Relaxed crystal structures

Mg2GaPN4 (Pmn21), relaxed in r2SCANh:
{"group": "Pmn2_1", "cell": {"a": 6.129, "b": 5.621, "c": 5.062}, "sites": [["Mg", "4b", 0.2479, 0.1708, 0], ["Ga", "2a", 0, 0.3544, 0.4931], ["P", "2a", 0, 0.6644, 0.9901], ["N", "2a", 0, 0.3927, 0.1111], ["N", "2a", 0, 0.6553, 0.6669], ["N", "4b", 0.2227, 0.8123, 0.0885]]}

Mg16Ga8SbP7N32 (Cm), relaxed in r2SCANh:
{"group": "Cm", "cell": {"a": 15.216, "b": 12.363, "c": 10.182, "beta": 132}, "sites": [["Mg", "4b", 0, 0.1235, 0], ["Mg", "4b", 0.0031, 0.1276, 0.5017], ["Mg", "4b", 0.3264, 0.1254, 0.5762], ["Mg", "4b", 0.3261, 0.126, 0.0764], ["Mg", "4b", 0.3289, 0.3708, 0.0694], ["Mg", "4b", 0.3296, 0.3697, 0.5872], ["Mg", "4b", 0.4921, 0.1269, 0.9912], ["Mg", "4b", 0.4967, 0.1255, 0.4978], ["Ga", "2a", 0.0901, 0, 0.336], ["Ga", "2a", 0.0904, 0, 0.8371], ["Ga", "2a", 0.5823, 0, 0.3351], ["Ga", "2a", 0.5884, 0, 0.8268], ["Ga", "4b", 0.2343, 0.2496, 0.7297], ["Ga", "4b", 0.2362, 0.2438, 0.2339], ["Sb", "2a", 0.7453, 0, 0.2434], ["P", "2a", 0.2433, 0, 0.7386], ["P", "2a", 0.2449, 0, 0.2402], ["P", "2a", 0.7441, 0, 0.7331], ["P", "4b", 0.0797, 0.2493, 0.3247], ["P", "4b", 0.082, 0.2502, 0.828], ["N", "2a", 0.1077, 0, 0.6632], ["N", "2a", 0.1095, 0, 0.1648], ["N", "2a", 0.2398, 0, 0.574], ["N", "2a", 0.2406, 0, 0.0745], ["N", "2a", 0.5846, 0, 0.1496], ["N", "2a", 0.6078, 0, 0.6557], ["N", "2a", 0.7384, 0, 0.5658], ["N", "2a", 0.7435, 0, 0.0513], ["N", "4b", 0.0044, 0.3578, 0.3017], ["N", "4b", 0.0067, 0.1375, 0.2986], ["N", "4b", 0.0069, 0.3613, 0.8], ["N", "4b", 0.0099, 0.1393, 0.8062], ["N", "4b", 0.0847, 0.2503, 0.1683], ["N", "4b", 0.0874, 0.2517, 0.6727], ["N", "4b", 0.2145, 0.2482, 0.5208], ["N", "4b", 0.2172, 0.2505, 0.024], ["N", "4b", 0.3154, 0.1115, 0.8601], ["N", "4b", 0.3183, 0.109, 0.3635], ["N", "4b", 0.319, 0.3887, 0.8547], ["N", "4b", 0.3298, 0.3682, 0.3834]]}

Mg15CdGa8P8N32 (P1), relaxed in r2SCANh:
{"group": "P1", "cell": {"a": 9.76, "b": 9.757, "c": 9.754, "alpha": 117.23, "beta": 102.12, "gamma": 109.35}, "sites": [["Cd", "1a", 0.7973, 0.9151, 0.8723], ["Mg", "1a", 0.4589, 0.8348, 0.1237], ["Mg", "1a", 0.5385, 0.9141, 0.6246], ["Mg", "1a", 0.2105, 0.8357, 0.8757], ["Mg", "1a", 0.2906, 0.9148, 0.3765], ["Mg", "1a", 0.9621, 0.8347, 0.6207], ["Mg", "1a", 0.0381, 0.9161, 0.1247], ["Mg", "1a", 0.7117, 0.8347, 0.3763], ["Mg", "1a", 0.2906, 0.4148, 0.876], ["Mg", "1a", 0.9591, 0.3393, 0.1279], ["Mg", "1a", 0.0385, 0.4148, 0.6229], ["Mg", "1a", 0.7114, 0.3358, 0.8772], ["Mg", "1a", 0.7894, 0.4177, 0.3793], ["Mg", "1a", 0.46, 0.3363, 0.6254], ["Mg", "1a", 0.5391, 0.4137, 0.1235], ["Mg", "1a", 0.212, 0.3363, 0.3767], ["Ga", "1a", 0.3227, 0.0697, 0.7466], ["Ga", "1a", 0.4249, 0.1719, 0.2467], ["Ga", "1a", 0.8213, 0.0712, 0.2499], ["Ga", "1a", 0.9291, 0.1778, 0.7461], ["Ga", "1a", 0.8232, 0.5659, 0.7461], ["Ga", "1a", 0.928, 0.6749, 0.246], ["Ga", "1a", 0.3234, 0.5699, 0.2465], ["Ga", "1a", 0.4255, 0.6723, 0.7467], ["P", "1a", 0.1715, 0.1675, 0.9969], ["P", "1a", 0.5797, 0.0783, 0.9972], ["P", "1a", 0.6667, 0.1619, 0.4959], ["P", "1a", 0.0825, 0.0781, 0.4953], ["P", "1a", 0.6671, 0.6618, 0.9972], ["P", "1a", 0.0827, 0.5788, 0.9955], ["P", "1a", 0.1684, 0.6633, 0.4948], ["P", "1a", 0.5806, 0.5732, 0.4912], ["N", "1a", 0.3033, 0.8596, 0.5558], ["N", "1a", 0.4442, 0.0022, 0.0571], ["N", "1a", 0.1723, 0.0078, 0.8343], ["N", "1a", 0.5678, 0.9097, 0.833], ["N", "1a", 0.4822, 0.6372, 0.9334], ["N", "1a", 0.765, 0.2012, 0.1573], ["N", "1a", 0.2038, 0.6378, 0.6549], ["N", "1a", 0.5437, 0.2008, 0.9334], ["N", "1a", 0.8043, 0.8597, 0.0669], ["N", "1a", 0.9467, 0.0033, 0.5558], ["N", "1a", 0.6704, 0.0048, 0.3346], ["N", "1a", 0.0784, 0.9124, 0.3346], ["N", "1a", 0.9831, 0.637, 0.4304], ["N", "1a", 0.2673, 0.2011, 0.6559], ["N", "1a", 0.7048, 0.6358, 0.1565], ["N", "1a", 0.0449, 0.2013, 0.4333], ["N", "1a", 0.803, 0.3565, 0.5553], ["N", "1a", 0.9468, 0.5034, 0.0555], ["N", "1a", 0.6732, 0.5076, 0.835], ["N", "1a", 0.0792, 0.4147, 0.8337], ["N", "1a", 0.9927, 0.1561, 0.9384], ["N", "1a", 0.2674, 0.7013, 0.1561], ["N", "1a", 0.7056, 0.1386, 0.6573], ["N", "1a", 0.0443, 0.7018, 0.9336], ["N", "1a", 0.3075, 0.3622, 0.057], ["N", "1a", 0.4479, 0.5032, 0.5569], ["N", "1a", 0.1743, 0.5073, 0.3345], ["N", "1a", 0.5728, 0.4062, 0.3296], ["N", "1a", 0.4822, 0.1387, 0.4349], ["N", "1a", 0.7698, 0.6859, 0.641], ["N", "1a", 0.2044, 0.1398, 0.1557], ["N", "1a", 0.5455, 0.7, 0.4335]]}

TlMg16Ga7P8N32 (Cm), relaxed in r2SCANh:
{"group": "Cm", "cell": {"a": 15.165, "b": 12.351, "c": 10.18, "beta": 132.1}, "sites": [["Tl", "2a", 0, 0, 0], ["Mg", "4b", 0.0811, 0.3769, 0.332], ["Mg", "4b", 0.0822, 0.3761, 0.834], ["Mg", "4b", 0.0833, 0.126, 0.3413], ["Mg", "4b", 0.0832, 0.1262, 0.8285], ["Mg", "4b", 0.2505, 0.3726, 0.2535], ["Mg", "4b", 0.252, 0.3731, 0.7515], ["Mg", "4b", 0.254, 0.1259, 0.7558], ["Mg", "4b", 0.257, 0.1277, 0.2586], ["Ga", "2a", 0.4878, 0, 0.9847], ["Ga", "2a", 0.4906, 0, 0.4895], ["Ga", "2a", 0.9884, 0, 0.4853], ["Ga", "4b", 0.3441, 0.2505, 0.0925], ["Ga", "4b", 0.346, 0.2499, 0.5952], ["P", "2a", 0.3345, 0, 0.0819], ["P", "2a", 0.3358, 0, 0.5829], ["P", "2a", 0.8313, 0, 0.0813], ["P", "2a", 0.8346, 0, 0.5749], ["P", "4b", 0.0011, 0.2557, 0.9999], ["P", "4b", 0.4996, 0.2497, 0.4959], ["N", "2a", 0.3379, 0, 0.9243], ["N", "2a", 0.3393, 0, 0.425], ["N", "2a", 0.4702, 0, 0.2788], ["N", "2a", 0.4717, 0, 0.7777], ["N", "2a", 0.8256, 0, 0.9157], ["N", "2a", 0.8359, 0, 0.4157], ["N", "2a", 0.97, 0, 0.2748], ["N", "2a", 0.9741, 0, 0.7598], ["N", "4b", 0.0705, 0.3676, 0.1164], ["N", "4b", 0.0733, 0.3607, 0.6195], ["N", "4b", 0.0741, 0.1389, 0.6153], ["N", "4b", 0.0845, 0.1562, 0.1412], ["N", "4b", 0.2608, 0.1112, 0.0572], ["N", "4b", 0.2606, 0.3877, 0.0608], ["N", "4b", 0.2624, 0.3893, 0.5564], ["N", "4b", 0.2633, 0.1109, 0.5609], ["N", "4b", 0.3643, 0.2502, 0.922], ["N", "4b", 0.365, 0.2511, 0.4243], ["N", "4b", 0.4938, 0.248, 0.3296], ["N", "4b", 0.4967, 0.2507, 0.8341]]}

Mg15ZnGa8P8N32 (P1), relaxed in r2SCANh:
{"group": "P1", "cell": {"a": 9.729, "b": 9.728, "c": 9.726, "alpha": 117.25, "beta": 101.99, "gamma": 109.53}, "sites": [["Zn", "1a", 0.7914, 0.911, 0.8727], ["Mg", "1a", 0.4595, 0.8356, 0.1244], ["Mg", "1a", 0.5409, 0.9153, 0.6261], ["Mg", "1a", 0.2116, 0.8352, 0.8764], ["Mg", "1a", 0.2908, 0.9151, 0.3765], ["Mg", "1a", 0.9594, 0.8367, 0.6255], ["Mg", "1a", 0.0372, 0.9151, 0.1224], ["Mg", "1a", 0.7115, 0.836, 0.3763], ["Mg", "1a", 0.2899, 0.4142, 0.8758], ["Mg", "1a", 0.9581, 0.3335, 0.1235], ["Mg", "1a", 0.0388, 0.415, 0.6246], ["Mg", "1a", 0.7114, 0.3358, 0.8762], ["Mg", "1a", 0.7913, 0.417, 0.3781], ["Mg", "1a", 0.4592, 0.3356, 0.6239], ["Mg", "1a", 0.5381, 0.4152, 0.1241], ["Mg", "1a", 0.2113, 0.3358, 0.3765], ["Ga", "1a", 0.3231, 0.0694, 0.747], ["Ga", "1a", 0.4277, 0.174, 0.2469], ["Ga", "1a", 0.8229, 0.0708, 0.2465], ["Ga", "1a", 0.9264, 0.1732, 0.7468], ["Ga", "1a", 0.8231, 0.5698, 0.7472], ["Ga", "1a", 0.9274, 0.6743, 0.2471], ["Ga", "1a", 0.3221, 0.5697, 0.2469], ["Ga", "1a", 0.4285, 0.6752, 0.7477], ["P", "1a", 0.1676, 0.162, 0.9958], ["P", "1a", 0.5841, 0.0794, 0.9975], ["P", "1a", 0.668, 0.1634, 0.4955], ["P", "1a", 0.0821, 0.0775, 0.4952], ["P", "1a", 0.6672, 0.6633, 0.9946], ["P", "1a", 0.0819, 0.5774, 0.9956], ["P", "1a", 0.1681, 0.6636, 0.4959], ["P", "1a", 0.5813, 0.5776, 0.4951], ["N", "1a", 0.3051, 0.8599, 0.5566], ["N", "1a", 0.4466, 0.002, 0.0556], ["N", "1a", 0.1726, 0.0059, 0.8343], ["N", "1a", 0.5819, 0.9131, 0.8366], ["N", "1a", 0.4819, 0.6382, 0.9329], ["N", "1a", 0.7676, 0.2039, 0.1593], ["N", "1a", 0.2061, 0.639, 0.6567], ["N", "1a", 0.5451, 0.2009, 0.9336], ["N", "1a", 0.8031, 0.8606, 0.0551], ["N", "1a", 0.9463, 0.0022, 0.5561], ["N", "1a", 0.6726, 0.0066, 0.334], ["N", "1a", 0.0774, 0.9117, 0.3331], ["N", "1a", 0.9833, 0.6403, 0.4347], ["N", "1a", 0.2675, 0.2004, 0.6559], ["N", "1a", 0.7054, 0.6396, 0.1559], ["N", "1a", 0.0447, 0.201, 0.4334], ["N", "1a", 0.804, 0.3601, 0.5564], ["N", "1a", 0.9461, 0.5018, 0.0562], ["N", "1a", 0.6722, 0.5065, 0.8336], ["N", "1a", 0.0771, 0.411, 0.8341], ["N", "1a", 0.9806, 0.1359, 0.9329], ["N", "1a", 0.2674, 0.7008, 0.1561], ["N", "1a", 0.7052, 0.1386, 0.6561], ["N", "1a", 0.0446, 0.7007, 0.9334], ["N", "1a", 0.302, 0.3588, 0.0555], ["N", "1a", 0.4461, 0.5027, 0.5561], ["N", "1a", 0.1715, 0.5059, 0.3337], ["N", "1a", 0.5778, 0.4122, 0.3341], ["N", "1a", 0.4827, 0.1388, 0.4333], ["N", "1a", 0.7675, 0.7001, 0.6556], ["N", "1a", 0.2061, 0.1387, 0.1569], ["N", "1a", 0.5444, 0.7007, 0.4329]]}

Mg16Ga8AsP7N32 (Cm), relaxed in r2SCANh:
{"group": "Cm", "cell": {"a": 15.166, "b": 12.301, "c": 10.151, "beta": 132}, "sites": [["Mg", "4b", 0, 0.1237, 0], ["Mg", "4b", 0.0013, 0.3754, 0.5016], ["Mg", "4b", 0.0033, 0.3746, 0.0026], ["Mg", "4b", 0.1707, 0.1277, 0.4168], ["Mg", "4b", 0.1706, 0.1276, 0.9237], ["Mg", "4b", 0.172, 0.3741, 0.422], ["Mg", "4b", 0.1719, 0.3742, 0.9218], ["Mg", "4b", 0.4984, 0.3747, 0.4975], ["Ga", "2a", 0.4099, 0, 0.653], ["Ga", "2a", 0.4119, 0, 0.1611], ["Ga", "2a", 0.9087, 0, 0.1549], ["Ga", "2a", 0.9088, 0, 0.6553], ["Ga", "4b", 0.2632, 0.2526, 0.7601], ["Ga", "4b", 0.2638, 0.2501, 0.2599], ["As", "2a", 0.254, 0, 0.7499], ["P", "2a", 0.2543, 0, 0.2471], ["P", "2a", 0.7544, 0, 0.2496], ["P", "2a", 0.7539, 0, 0.749], ["P", "4b", 0.4178, 0.25, 0.6631], ["P", "4b", 0.4186, 0.2503, 0.1635], ["N", "2a", 0.2569, 0, 0.5789], ["N", "2a", 0.2593, 0, 0.0905], ["N", "2a", 0.3903, 0, 0.4428], ["N", "2a", 0.4004, 0, 0.9599], ["N", "2a", 0.7584, 0, 0.592], ["N", "2a", 0.7586, 0, 0.0924], ["N", "2a", 0.8901, 0, 0.4457], ["N", "2a", 0.8895, 0, 0.9449], ["N", "4b", 0.1752, 0.1201, 0.7233], ["N", "4b", 0.18, 0.1113, 0.221], ["N", "4b", 0.1802, 0.3896, 0.7248], ["N", "4b", 0.1813, 0.3886, 0.2257], ["N", "4b", 0.2822, 0.2499, 0.5881], ["N", "4b", 0.2832, 0.2507, 0.089], ["N", "4b", 0.4129, 0.2494, 0.497], ["N", "4b", 0.414, 0.2499, 0.9974], ["N", "4b", 0.491, 0.3611, 0.7861], ["N", "4b", 0.4922, 0.1388, 0.7859], ["N", "4b", 0.492, 0.3618, 0.2851], ["N", "4b", 0.4932, 0.1401, 0.2886]]}

Mg16InGa7P8N32 (Cm), relaxed in r2SCANh:
{"group": "Cm", "cell": {"a": 15.157, "b": 12.327, "c": 10.162, "beta": 132.06}, "sites": [["Mg", "4b", 0, 0.1231, 0], ["Mg", "4b", 0.0007, 0.1239, 0.5017], ["Mg", "4b", 0.0014, 0.3745, 0.4968], ["Mg", "4b", 0.002, 0.374, 0.0075], ["Mg", "4b", 0.1699, 0.127, 0.4188], ["Mg", "4b", 0.1697, 0.1269, 0.9217], ["Mg", "4b", 0.1726, 0.3741, 0.4234], ["Mg", "4b", 0.1745, 0.3724, 0.9251], ["In", "2a", 0.4141, 0, 0.6639], ["Ga", "2a", 0.4075, 0, 0.1526], ["Ga", "2a", 0.9073, 0, 0.6535], ["Ga", "2a", 0.9089, 0, 0.1566], ["Ga", "4b", 0.2628, 0.2495, 0.76], ["Ga", "4b", 0.2644, 0.2501, 0.2625], ["P", "2a", 0.2502, 0, 0.7478], ["P", "2a", 0.2541, 0, 0.2451], ["P", "2a", 0.7533, 0, 0.7495], ["P", "2a", 0.7543, 0, 0.2503], ["P", "4b", 0.418, 0.2502, 0.1633], ["P", "4b", 0.4198, 0.2538, 0.6672], ["N", "2a", 0.2465, 0, 0.584], ["N", "2a", 0.2561, 0, 0.0861], ["N", "2a", 0.3889, 0, 0.9415], ["N", "2a", 0.3921, 0, 0.4341], ["N", "2a", 0.7572, 0, 0.5922], ["N", "2a", 0.7578, 0, 0.0922], ["N", "2a", 0.889, 0, 0.9462], ["N", "2a", 0.8902, 0, 0.4453], ["N", "4b", 0.1793, 0.1121, 0.7276], ["N", "4b", 0.1795, 0.3887, 0.7246], ["N", "4b", 0.1809, 0.1108, 0.2241], ["N", "4b", 0.1816, 0.3889, 0.2277], ["N", "4b", 0.2833, 0.2491, 0.0909], ["N", "4b", 0.2829, 0.2496, 0.5893], ["N", "4b", 0.4127, 0.2516, 0.9971], ["N", "4b", 0.4151, 0.2494, 0.5008], ["N", "4b", 0.49, 0.366, 0.7848], ["N", "4b", 0.4916, 0.3608, 0.2868], ["N", "4b", 0.4926, 0.1388, 0.2835], ["N", "4b", 0.4998, 0.1505, 0.8021]]}

Mg16Ga7AlP8N32 (Cm), relaxed in r2SCANh:
{"group": "Cm", "cell": {"a": 15.117, "b": 12.246, "c": 10.11, "beta": 131.98}, "sites": [["Mg", "4b", 0, 0.1234, 0], ["Mg", "4b", 0.0003, 0.1238, 0.4983], ["Mg", "4b", 0.0008, 0.3759, 0.4996], ["Mg", "4b", 0.0006, 0.3761, 0.9993], ["Mg", "4b", 0.1705, 0.1259, 0.4194], ["Mg", "4b", 0.1712, 0.1261, 0.92], ["Mg", "4b", 0.1719, 0.3743, 0.4204], ["Mg", "4b", 0.1716, 0.3743, 0.921], ["Ga", "2a", 0.4091, 0, 0.1546], ["Ga", "2a", 0.4086, 0, 0.6538], ["Ga", "2a", 0.9091, 0, 0.6545], ["Ga", "4b", 0.2632, 0.2498, 0.2585], ["Ga", "4b", 0.2629, 0.2501, 0.7582], ["Al", "2a", 0.908, 0, 0.1538], ["P", "2a", 0.2538, 0, 0.2475], ["P", "2a", 0.2536, 0, 0.7473], ["P", "2a", 0.7544, 0, 0.2471], ["P", "2a", 0.7541, 0, 0.7494], ["P", "4b", 0.4182, 0.25, 0.6621], ["P", "4b", 0.4181, 0.2511, 0.1617], ["N", "2a", 0.2582, 0, 0.5902], ["N", "2a", 0.2585, 0, 0.0905], ["N", "2a", 0.3895, 0, 0.9439], ["N", "2a", 0.3897, 0, 0.4437], ["N", "2a", 0.7591, 0, 0.5923], ["N", "2a", 0.7619, 0, 0.0929], ["N", "2a", 0.8884, 0, 0.9483], ["N", "2a", 0.8899, 0, 0.4444], ["N", "4b", 0.1794, 0.1114, 0.7221], ["N", "4b", 0.1797, 0.1113, 0.2228], ["N", "4b", 0.18, 0.3888, 0.2221], ["N", "4b", 0.1796, 0.3885, 0.723], ["N", "4b", 0.2823, 0.2499, 0.0866], ["N", "4b", 0.2821, 0.2498, 0.5861], ["N", "4b", 0.4135, 0.2498, 0.9953], ["N", "4b", 0.4138, 0.2502, 0.4959], ["N", "4b", 0.4894, 0.3649, 0.2802], ["N", "4b", 0.4921, 0.1385, 0.7851], ["N", "4b", 0.492, 0.3614, 0.7858], ["N", "4b", 0.4927, 0.1397, 0.2857]]}

Mg15HgGa8P8N32 (P1), relaxed in r2SCANh:
{"group": "P1", "cell": {"a": 9.768, "b": 9.758, "c": 9.751, "alpha": 117.14, "beta": 102.19, "gamma": 109.3}, "sites": [["Hg", "1a", 0.8027, 0.9171, 0.8701], ["Mg", "1a", 0.4588, 0.8342, 0.1236], ["Mg", "1a", 0.54, 0.914, 0.6259], ["Mg", "1a", 0.2105, 0.8356, 0.8758], ["Mg", "1a", 0.2905, 0.9149, 0.3764], ["Mg", "1a", 0.9627, 0.8348, 0.6209], ["Mg", "1a", 0.0366, 0.9165, 0.123], ["Mg", "1a", 0.7118, 0.8344, 0.3764], ["Mg", "1a", 0.2901, 0.4142, 0.8752], ["Mg", "1a", 0.9585, 0.3403, 0.1295], ["Mg", "1a", 0.0385, 0.415, 0.6224], ["Mg", "1a", 0.7115, 0.3356, 0.8775], ["Mg", "1a", 0.7892, 0.4198, 0.3813], ["Mg", "1a", 0.46, 0.3362, 0.6256], ["Mg", "1a", 0.5395, 0.4135, 0.1231], ["Mg", "1a", 0.212, 0.3364, 0.3769], ["Ga", "1a", 0.3229, 0.0695, 0.7463], ["Ga", "1a", 0.4248, 0.1711, 0.247], ["Ga", "1a", 0.8204, 0.0719, 0.2503], ["Ga", "1a", 0.9293, 0.1788, 0.7454], ["Ga", "1a", 0.8231, 0.5648, 0.7462], ["Ga", "1a", 0.9285, 0.6754, 0.2459], ["Ga", "1a", 0.3232, 0.57, 0.2464], ["Ga", "1a", 0.426, 0.6721, 0.7472], ["P", "1a", 0.1739, 0.1689, 0.9981], ["P", "1a", 0.5795, 0.0791, 0.9986], ["P", "1a", 0.6666, 0.1615, 0.4962], ["P", "1a", 0.0822, 0.078, 0.4948], ["P", "1a", 0.6662, 0.6611, 0.9972], ["P", "1a", 0.0826, 0.579, 0.9955], ["P", "1a", 0.169, 0.6636, 0.4951], ["P", "1a", 0.579, 0.5714, 0.4894], ["N", "1a", 0.304, 0.8597, 0.5561], ["N", "1a", 0.4437, 0.002, 0.0575], ["N", "1a", 0.1728, 0.0085, 0.8348], ["N", "1a", 0.5668, 0.9096, 0.8346], ["N", "1a", 0.4816, 0.6362, 0.9332], ["N", "1a", 0.7641, 0.2029, 0.1593], ["N", "1a", 0.2042, 0.6379, 0.6552], ["N", "1a", 0.5433, 0.2006, 0.9333], ["N", "1a", 0.803, 0.8596, 0.069], ["N", "1a", 0.9469, 0.0035, 0.5559], ["N", "1a", 0.6698, 0.0044, 0.335], ["N", "1a", 0.0782, 0.9127, 0.334], ["N", "1a", 0.9838, 0.6376, 0.4305], ["N", "1a", 0.267, 0.2007, 0.6553], ["N", "1a", 0.705, 0.6355, 0.1568], ["N", "1a", 0.0443, 0.2012, 0.4329], ["N", "1a", 0.8028, 0.3557, 0.5554], ["N", "1a", 0.9468, 0.5036, 0.0555], ["N", "1a", 0.6731, 0.5077, 0.8352], ["N", "1a", 0.0795, 0.4155, 0.8337], ["N", "1a", 0.9971, 0.1629, 0.9411], ["N", "1a", 0.2671, 0.7013, 0.1561], ["N", "1a", 0.7059, 0.1387, 0.658], ["N", "1a", 0.0439, 0.7019, 0.9335], ["N", "1a", 0.3087, 0.363, 0.0573], ["N", "1a", 0.4479, 0.5032, 0.557], ["N", "1a", 0.1746, 0.5077, 0.3348], ["N", "1a", 0.5711, 0.4047, 0.3282], ["N", "1a", 0.4823, 0.1388, 0.4357], ["N", "1a", 0.7694, 0.6797, 0.6354], ["N", "1a", 0.2053, 0.1406, 0.1564], ["N", "1a", 0.545, 0.6993, 0.4331]]}
